Relaxed structures: Im-3m Nb(110) on Cmc21 SrBi2Ta2O9(110)

9 cells of Nb(110) on 1 of SrBi2Ta2O9(110), with [1-13] along [001]; the film is strained by +2.7% and −1.3% in the plane and −0.7% along its normal. The learned potential PET-MAD placed the film on the substrate, for up to three pairs of terminations. DFT then relaxed up to 6 Å on each side of the interface, with the rest of the substrate held and the rest of the film rigid, and the same atoms of each slab alone.

The interface (16 Bi, 45 Nb, 72 O, 8 Sr and 16 Ta atoms), relaxed in r2SCAN+rVV10:
157
Lattice="5.518 0 0 0 12.6828 0 0 0 46.08" pbc="T T F"
O 4.384 2.935 6.681
Bi 5.144 12.446 7.584
O 4.402 6.857 7.656
O 2.932 0.794 7.81
O 2.576 4.728 7.835
Ta 3.066 2.692 7.9
Sr 0.105 4.697 7.95
O 3.942 10.881 8.312
O 1.067 10.964 8.324
Ta 3.025 6.511 8.789
O 1.325 2.687 9.106
O 4.146 2.891 9.389
O 2.636 8.227 9.444
Bi 5.328 9.42 9.39
O 5.325 0.382 9.585
Bi 2.518 11.798 9.68
O 1.29 5.866 9.87
O 4.091 5.793 10.147
Ta 0.131 2.049 10.504
O 1.242 10.315 10.934
O 4.011 10.302 10.98
Sr 2.751 3.953 11.085
O 0.146 3.862 11.294
Ta 0.133 6.027 11.409
O 0.121 7.863 11.512
O 1.548 1.545 11.724
Bi 2.526 8.796 11.802
O 4.291 1.6 11.924
O 1.605 5.697 12.661
Bi 5.305 11.14 12.753
O 4.364 5.646 12.892
O 2.911 12.071 13.149
Ta 2.833 1.266 13.22
O 2.891 3.369 13.446
O 1.296 9.641 13.608
Sr 0.034 3.321 13.66
O 4.055 9.617 13.714
Ta 2.833 5.368 14.136
O 1.41 1.364 14.562
O 4.169 1.327 14.727
O 2.911 7.098 14.872
Bi 5.305 8.108 14.91
Bi 2.546 10.609 15.127
O 0.152 11.62 15.164
O 1.41 4.707 15.309
O 4.169 4.671 15.474
Ta 0.073 0.667 15.9
O 1.296 9.101 16.322
Sr 2.792 2.714 16.377
O 4.055 9.077 16.428
O 0.132 2.666 16.59
Ta 0.073 4.769 16.817
O 0.152 6.647 16.887
O 1.605 0.389 17.145
Bi 2.546 7.578 17.284
O 4.364 0.338 17.375
O 1.605 4.49 18.061
Bi 5.305 9.933 18.152
O 4.364 4.439 18.292
O 2.911 10.864 18.549
Ta 2.833 0.059 18.619
O 2.891 2.162 18.846
O 1.296 8.434 19.008
Sr 0.034 2.114 19.06
O 4.055 8.41 19.114
Ta 2.833 4.161 19.536
O 1.41 0.157 19.962
O 4.169 0.12 20.127
O 2.911 5.891 20.272
Bi 5.305 6.901 20.31
Bi 2.546 9.402 20.526
O 0.152 10.413 20.564
O 1.41 3.501 20.709
O 4.169 3.464 20.874
Ta 0.073 12.143 21.3
O 1.296 7.894 21.722
Sr 2.792 1.507 21.776
O 4.055 7.87 21.828
O 0.132 1.459 21.99
Ta 0.073 3.562 22.217
O 0.152 5.44 22.287
O 1.605 11.865 22.544
Bi 2.546 6.371 22.683
O 4.364 11.813 22.775
O 1.563 3.182 23.455
Bi 5.311 8.674 23.505
O 4.332 3.127 23.618
Ta 2.855 11.676 24.055
O 2.719 9.8 24.232
O 2.827 0.935 24.291
O 1.228 7.289 24.32
Sr 0.095 0.998 24.426
O 3.925 7.345 24.386
Ta 2.868 3.183 24.881
O 2.838 4.904 25.262
O 4.246 11.777 25.567
Bi 2.515 8.191 25.702
O 1.446 11.78 25.654
O 1.494 2.409 26.165
O 4.225 2.444 26.241
O 0.088 9.366 26.161
Ta 0.04 11.045 26.812
Sr 2.865 0.445 27.162
Ta 0.13 2.492 27.517
O 0.019 0.578 27.69
Bi 1.729 5.273 27.763
Bi 4.739 6.901 27.853
O 4.103 11.131 28.234
O 1.186 10.916 28.544
O 4.506 3.436 28.8
O 1.401 2.148 29.119
O 1.907 8.229 29.082
Nb 2.93 10.85 29.936
Nb 5.339 12.09 29.899
Nb 0.502 9.35 30.099
Nb 4.124 5.057 30.189
Nb 0.972 6.584 30.309
Nb 3.471 8.004 30.281
Nb 4.84 2.201 30.446
Nb 1.723 3.83 30.402
Nb 2.366 0.919 30.47
Nb 2.647 5.865 32.539
Nb 1.997 8.692 32.542
Nb 4.473 10.038 32.476
Nb 1.386 11.388 32.459
Nb 3.902 0.058 32.563
Nb 0.856 1.499 32.62
Nb 3.267 2.977 32.613
Nb 0.183 4.425 32.584
Nb 5.066 7.279 32.555
Nb 2.347 0.859 34.848
Nb 4.799 2.268 34.848
Nb 1.734 3.677 34.848
Nb 4.186 5.086 34.848
Nb 1.121 6.496 34.848
Nb 3.573 7.905 34.848
Nb 0.508 9.314 34.848
Nb 2.96 10.723 34.848
Nb 5.412 12.132 34.848
Nb 3.876 0.153 37.184
Nb 0.81 1.562 37.184
Nb 3.263 2.971 37.184
Nb 0.197 4.38 37.184
Nb 2.65 5.79 37.184
Nb 5.102 7.199 37.184
Nb 2.037 8.608 37.184
Nb 4.489 10.017 37.184
Nb 1.424 11.426 37.184
Nb 2.337 0.861 39.396
Nb 4.79 2.27 39.396
Nb 1.724 3.679 39.396
Nb 4.176 5.088 39.396
Nb 1.111 6.497 39.396
Nb 3.563 7.907 39.396
Nb 0.498 9.316 39.396
Nb 2.95 10.725 39.396
Nb 5.403 12.134 39.396

The strained slab of Im-3m Nb(110) alone (45 Nb atoms), relaxed in r2SCAN+rVV10:
45
Lattice="5.518 0 0 0 12.6828 0 0 0 22.4" pbc="T T F"
Nb 2.315 0.875 6.653
Nb 4.765 2.284 6.655
Nb 1.699 3.693 6.658
Nb 4.152 5.103 6.654
Nb 1.085 6.514 6.654
Nb 3.538 7.922 6.656
Nb 0.472 9.332 6.656
Nb 2.925 10.74 6.656
Nb 5.379 12.15 6.655
Nb 3.848 0.165 8.867
Nb 0.784 1.574 8.867
Nb 3.236 2.982 8.867
Nb 0.169 4.393 8.867
Nb 2.621 5.802 8.867
Nb 5.072 7.211 8.867
Nb 2.008 8.62 8.867
Nb 4.461 10.029 8.867
Nb 1.397 11.439 8.867
Nb 2.316 0.865 11.2
Nb 4.769 2.274 11.2
Nb 1.703 3.683 11.2
Nb 4.156 5.092 11.2
Nb 1.09 6.502 11.2
Nb 3.543 7.911 11.2
Nb 0.477 9.32 11.2
Nb 2.929 10.729 11.2
Nb 5.382 12.138 11.2
Nb 3.845 0.159 13.535
Nb 0.78 1.568 13.535
Nb 3.232 2.977 13.535
Nb 0.167 4.386 13.535
Nb 2.619 5.796 13.535
Nb 5.072 7.205 13.535
Nb 2.006 8.614 13.535
Nb 4.459 10.023 13.535
Nb 1.393 11.432 13.535
Nb 2.307 0.867 15.747
Nb 4.759 2.276 15.747
Nb 1.694 3.685 15.747
Nb 4.146 5.094 15.747
Nb 1.08 6.503 15.747
Nb 3.533 7.913 15.747
Nb 0.467 9.322 15.747
Nb 2.92 10.731 15.747
Nb 5.372 12.14 15.747

The interface (16 Bi, 45 Nb, 72 O, 8 Sr and 16 Ta atoms), relaxed in r2SCAN+rVV10:
157
Lattice="5.518 0 0 0 12.6828 0 0 0 46.08" pbc="T T F"
O 1.288 2.88 6.813
O 1.29 6.803 7.648
O 3.264 0.934 7.711
Bi 5.273 12.46 7.665
O 3.148 4.703 7.885
Ta 2.679 2.717 7.959
Sr 0.076 4.666 8.078
O 1.182 10.9 8.427
O 4.048 10.924 8.432
Ta 2.616 6.498 8.836
O 4.353 2.807 9.348
O 1.596 2.759 9.473
O 2.967 8.201 9.527
Bi 5.343 9.416 9.485
O 0.129 0.379 9.66
Bi 2.545 11.751 9.817
O 1.507 5.699 10.094
O 4.311 5.867 10.069
Ta 0.049 2.052 10.614
O 1.322 10.308 11.037
O 4.072 10.301 11.096
Sr 2.893 3.949 11.194
O 0.139 3.878 11.428
Ta 0.047 5.983 11.511
O 0.293 7.828 11.556
O 1.54 1.565 11.912
Bi 2.533 8.765 11.946
O 4.296 1.582 11.992
O 1.605 5.697 12.775
Bi 5.305 11.14 12.867
O 4.364 5.646 13.006
Ta 2.833 1.266 13.334
O 2.911 12.071 13.263
O 2.891 3.369 13.56
O 1.296 9.641 13.722
Sr 0.034 3.321 13.774
O 4.055 9.617 13.828
Ta 2.833 5.368 14.251
O 1.41 1.364 14.676
O 4.169 1.327 14.841
O 2.911 7.098 14.986
Bi 5.305 8.108 15.024
Bi 2.546 10.609 15.241
O 0.152 11.62 15.278
O 1.41 4.707 15.423
O 4.169 4.671 15.588
Ta 0.073 0.667 16.014
O 1.296 9.101 16.436
Sr 2.792 2.714 16.491
O 4.055 9.077 16.542
O 0.132 2.666 16.704
Ta 0.073 4.769 16.931
O 0.152 6.647 17.001
O 1.605 0.389 17.259
Bi 2.546 7.578 17.398
O 4.364 0.338 17.489
O 1.605 4.49 18.175
Bi 5.305 9.933 18.267
O 4.364 4.439 18.406
Ta 2.833 0.059 18.733
O 2.911 10.864 18.663
O 2.891 2.162 18.96
O 1.296 8.434 19.122
Sr 0.034 2.114 19.174
O 4.055 8.41 19.228
Ta 2.833 4.161 19.65
O 1.41 0.157 20.076
O 4.169 0.12 20.241
O 2.911 5.891 20.386
Bi 5.305 6.901 20.424
Bi 2.546 9.402 20.64
O 0.152 10.413 20.678
O 1.41 3.501 20.823
O 4.169 3.464 20.988
Ta 0.073 12.143 21.414
O 1.296 7.894 21.836
Sr 2.792 1.507 21.89
O 4.055 7.87 21.942
O 0.132 1.459 22.104
Ta 0.073 3.562 22.331
O 0.152 5.44 22.401
O 1.605 11.865 22.658
Bi 2.546 6.371 22.797
O 4.364 11.813 22.889
O 1.522 3.201 23.637
Bi 5.426 8.71 23.572
O 4.265 3.09 23.686
O 2.921 9.706 24.054
Ta 2.853 11.55 24.131
O 4.083 7.232 24.39
O 2.783 0.914 24.461
Sr 0.075 0.967 24.519
O 1.336 7.297 24.569
Ta 2.835 3.019 25.063
O 3.076 4.773 25.483
O 1.385 11.564 25.589
O 4.253 11.677 25.664
Bi 5.058 5.898 25.967
Bi 2.826 8.17 26.013
O 5.385 9.143 26.151
O 4.256 2.268 26.315
O 1.427 2.462 26.41
Ta 0.065 10.787 26.834
Sr 2.793 0.288 27.081
Ta 0.02 2.411 27.804
Bi 2.022 6.021 27.98
O 1.443 10.634 28.246
O 0.722 0.667 28.308
O 4.343 11.189 28.421
O 4.952 4.059 28.73
O 3.833 1.514 28.826
O 4.8 8.307 28.932
Nb 0.075 9.986 29.91
Nb 2.668 11.036 29.939
Nb 4.967 0.058 30.022
Nb 1.924 1.406 30.097
Nb 1.233 4.144 30.113
Nb 3.826 5.445 30.092
Nb 0.471 7.133 30.113
Nb 3.12 8.319 30.085
Nb 4.367 2.775 30.423
Nb 0.998 11.878 32.321
Nb 3.426 0.586 32.432
Nb 2.193 6.338 32.4
Nb 4.612 7.742 32.403
Nb 1.596 9.153 32.373
Nb 4.089 10.531 32.377
Nb 0.41 2.011 32.503
Nb 2.802 3.491 32.489
Nb 5.288 4.925 32.463
Nb 1.895 1.359 34.709
Nb 4.348 2.768 34.709
Nb 1.282 4.177 34.709
Nb 3.735 5.586 34.709
Nb 0.669 6.995 34.709
Nb 3.122 8.405 34.709
Nb 0.056 9.814 34.709
Nb 2.509 11.223 34.709
Nb 4.961 12.632 34.709
Nb 3.425 0.653 37.045
Nb 0.359 2.062 37.045
Nb 2.812 3.471 37.045
Nb 5.264 4.88 37.045
Nb 2.198 6.289 37.045
Nb 4.651 7.699 37.045
Nb 1.585 9.108 37.045
Nb 4.038 10.517 37.045
Nb 0.972 11.926 37.045
Nb 1.886 1.36 39.257
Nb 4.338 2.769 39.257
Nb 1.273 4.179 39.257
Nb 3.725 5.588 39.257
Nb 0.659 6.997 39.257
Nb 3.112 8.406 39.257
Nb 0.046 9.816 39.257
Nb 2.499 11.225 39.257
Nb 4.951 12.634 39.257

The interface (16 Bi, 45 Nb, 72 O, 8 Sr and 16 Ta atoms), relaxed in r2SCAN+rVV10:
157
Lattice="5.518 0 0 0 12.6828 0 0 0 46.08" pbc="T T F"
O 4.888 2.201 6.753
Bi 0.32 9.381 7.087
O 5.447 12.064 7.596
O 3.933 5.927 7.753
O 0.869 7.466 7.89
Ta 0.062 1.148 8.027
Sr 3.056 3.654 7.995
O 0.527 4.237 8.493
O 1.656 10.076 8.486
O 4.484 9.497 8.632
Ta 5.47 5.964 8.733
O 1.774 1.57 8.867
O 4.438 1.563 9.462
Bi 2.668 8.486 9.539
Bi 5.435 10.914 10.059
O 1.587 6.089 10.195
O 4.462 5.836 10.397
Ta 2.801 1.253 10.602
O 2.883 3.492 10.648
O 2.75 12.109 10.57
Sr 0.026 3.424 10.991
O 1.299 9.51 11.042
O 3.99 9.579 11.149
Ta 2.802 5.403 11.456
O 1.363 1.459 11.875
O 4.122 1.345 12.099
O 2.995 7.088 12.361
Bi 5.258 7.982 12.375
Bi 2.546 10.609 12.507
O 0.152 11.62 12.544
O 1.41 4.707 12.689
O 4.169 4.671 12.854
Ta 0.073 0.667 13.28
O 1.296 9.101 13.702
Sr 2.792 2.714 13.757
O 4.055 9.077 13.809
O 0.132 2.666 13.97
Ta 0.073 4.769 14.197
O 0.152 6.647 14.267
O 1.605 0.389 14.525
Bi 2.546 7.578 14.664
O 4.364 0.338 14.755
O 1.605 4.49 15.441
Bi 5.305 9.933 15.533
O 4.364 4.439 15.672
O 2.911 10.864 15.929
Ta 2.833 0.059 16
O 2.891 2.162 16.226
Sr 0.034 2.114 16.44
O 1.296 8.434 16.388
O 4.055 8.41 16.494
Ta 2.833 4.161 16.916
O 1.41 0.157 17.342
O 4.169 0.12 17.507
O 2.911 5.891 17.652
Bi 5.305 6.901 17.69
Bi 2.546 9.402 17.906
O 0.152 10.413 17.944
O 1.41 3.501 18.089
O 4.169 3.464 18.254
Ta 0.073 12.143 18.68
O 1.296 7.894 19.102
Sr 2.792 1.507 19.156
O 4.055 7.87 19.209
O 0.132 1.459 19.37
Ta 0.073 3.562 19.597
O 0.152 5.44 19.667
O 1.605 11.865 19.925
Bi 2.546 6.371 20.064
O 4.364 11.813 20.155
O 1.605 3.283 20.841
Bi 5.305 8.726 20.933
O 4.364 3.232 21.072
O 2.911 9.657 21.329
Ta 2.833 11.535 21.399
O 2.891 0.955 21.626
Sr 0.034 0.907 21.84
O 1.296 7.227 21.788
O 4.055 7.203 21.894
Ta 2.833 2.954 22.316
O 1.41 11.633 22.742
O 2.936 4.696 22.919
Bi 5.352 5.656 22.954
O 4.16 11.581 22.953
Bi 2.588 8.136 23.363
O 1.423 2.303 23.54
O 0.183 9.245 23.5
O 4.142 2.249 23.67
Ta 0.07 10.981 24.113
O 1.325 6.626 24.389
O 4.105 6.648 24.447
Sr 2.799 0.328 24.547
O 0.068 0.328 24.748
O 0.021 4.254 24.91
Ta 0.053 2.43 24.986
Bi 2.636 5.132 25.475
O 1.518 10.965 25.575
O 4.358 10.704 25.679
Bi 5.358 7.352 26.148
O 2.663 8.608 26.203
O 1.527 2.095 26.359
O 4.334 2.155 26.543
Ta 2.84 10.281 26.82
O 1.209 5.888 26.925
O 3.888 6.062 26.998
Sr 0.115 12.395 27.117
O 3.085 12.558 27.15
Ta 2.863 1.721 27.675
Bi 2.425 6.989 28.47
O 1.756 10.585 28.551
O 1.341 0.835 28.893
O 2.761 3.383 28.858
Nb 3.159 9.357 29.97
Nb 2.631 12.066 30.039
Nb 0.106 10.567 30.074
Nb 4.457 3.405 30.243
Nb 1.494 4.799 30.23
Nb 5.139 0.734 30.256
Nb 0.532 7.84 30.378
Nb 2.053 2.088 30.46
Nb 4.109 6.208 30.534
Nb 2.335 7.095 32.538
Nb 1.734 9.922 32.456
Nb 4.141 11.294 32.49
Nb 1.092 12.63 32.549
Nb 3.579 1.346 32.617
Nb 0.486 2.769 32.618
Nb 2.977 4.204 32.573
Nb 5.498 5.61 32.63
Nb 4.74 8.547 32.555
Nb 5.105 0.696 34.859
Nb 2.04 2.106 34.859
Nb 4.492 3.515 34.859
Nb 1.427 4.924 34.859
Nb 3.879 6.333 34.859
Nb 0.813 7.742 34.859
Nb 3.266 9.152 34.859
Nb 0.2 10.561 34.859
Nb 2.653 11.97 34.859
Nb 3.569 1.4 37.195
Nb 0.503 2.809 37.195
Nb 2.956 4.218 37.195
Nb 5.408 5.627 37.195
Nb 2.343 7.036 37.195
Nb 4.795 8.446 37.195
Nb 1.73 9.855 37.195
Nb 4.182 11.264 37.195
Nb 1.116 12.673 37.195
Nb 5.096 0.698 39.407
Nb 2.03 2.107 39.407
Nb 4.482 3.517 39.407
Nb 1.417 4.926 39.407
Nb 3.869 6.335 39.407
Nb 0.804 7.744 39.407
Nb 3.256 9.153 39.407
Nb 0.191 10.563 39.407
Nb 2.643 11.972 39.407

The slab of Cmc21 SrBi2Ta2O9(110) alone (16 Bi, 72 O, 8 Sr and 16 Ta atoms), relaxed in r2SCAN+rVV10:
112
Lattice="5.518 0 0 0 12.6828 0 0 0 35.84" pbc="T T F"
O 4.888 2.201 6.872
Bi 0.32 9.381 7.206
O 5.447 12.064 7.716
O 3.933 5.927 7.872
O 0.869 7.466 8.01
Ta 0.062 1.148 8.147
Sr 3.056 3.654 8.114
O 0.527 4.237 8.613
O 1.656 10.076 8.605
O 4.484 9.497 8.751
Ta 5.47 5.964 8.852
O 1.774 1.57 8.987
O 4.438 1.563 9.581
Bi 2.668 8.486 9.659
Bi 5.435 10.914 10.178
O 1.587 6.089 10.315
O 4.462 5.836 10.516
Ta 2.801 1.253 10.721
O 2.75 12.109 10.689
O 2.883 3.492 10.767
Sr 0.026 3.424 11.11
O 1.299 9.51 11.161
O 3.99 9.579 11.268
Ta 2.802 5.403 11.576
O 1.363 1.459 11.994
O 4.122 1.345 12.218
O 2.995 7.088 12.48
Bi 5.258 7.982 12.494
Bi 2.546 10.609 12.626
O 0.152 11.62 12.664
O 1.41 4.707 12.809
O 4.169 4.671 12.974
Ta 0.073 0.667 13.399
O 1.296 9.101 13.822
Sr 2.792 2.714 13.876
O 4.055 9.077 13.928
O 0.132 2.666 14.09
Ta 0.073 4.769 14.316
O 0.152 6.647 14.387
O 1.605 0.389 14.644
Bi 2.546 7.578 14.783
O 4.364 0.338 14.875
O 1.605 4.49 15.561
Bi 5.305 9.933 15.652
O 4.364 4.439 15.791
O 2.911 10.864 16.048
Ta 2.833 0.059 16.119
O 2.891 2.162 16.345
O 1.296 8.434 16.507
Sr 0.034 2.114 16.559
O 4.055 8.41 16.614
Ta 2.833 4.161 17.036
O 1.41 0.157 17.462
O 4.169 0.12 17.626
O 2.911 5.891 17.772
Bi 5.305 6.901 17.809
Bi 2.546 9.402 18.026
O 0.152 10.413 18.064
O 1.41 3.501 18.209
O 4.169 3.464 18.374
Ta 0.073 12.143 18.799
O 1.296 7.894 19.221
Sr 2.792 1.507 19.276
O 4.055 7.87 19.328
O 0.132 1.459 19.49
Ta 0.073 3.562 19.716
O 0.152 5.44 19.787
O 1.605 11.865 20.044
Bi 2.546 6.371 20.183
O 4.364 11.813 20.274
O 1.605 3.283 20.961
Bi 5.305 8.726 21.052
O 4.364 3.232 21.191
O 2.911 9.657 21.448
Ta 2.833 11.535 21.519
O 2.891 0.955 21.745
O 1.296 7.227 21.907
Sr 0.034 0.907 21.959
O 4.055 7.203 22.014
Ta 2.833 2.954 22.436
O 1.41 11.633 22.861
O 4.187 11.599 23.04
Bi 5.314 5.757 23.145
O 2.953 4.646 23.192
Bi 2.48 8.342 23.359
O 0.256 9.215 23.355
O 1.375 2.27 23.625
O 4.134 2.151 23.845
Ta 0.05 10.907 24.27
O 1.245 6.732 24.547
Sr 2.794 0.199 24.738
O 4.063 6.806 24.67
O 0.151 0.102 25.091
Ta 0.051 2.396 25.117
O 0.016 4.207 25.143
O 1.727 10.426 25.313
O 4.362 10.203 25.531
Bi 2.674 5.38 25.602
Bi 5.414 7.806 26.19
O 1.678 2.07 26.277
O 4.525 2.063 26.836
Ta 2.723 10.319 26.984
O 1.727 6.77 27.067
O 4.428 6.189 27.223
O 3.296 12.056 27.22
Ta 2.829 2.504 27.702
Sr 0.311 12.647 27.707
O 3.618 8.781 27.79
O 1.186 10.374 27.964
O 2.689 4.267 28.148
Bi 3.069 6.821 28.612
O 2.154 1.456 28.983
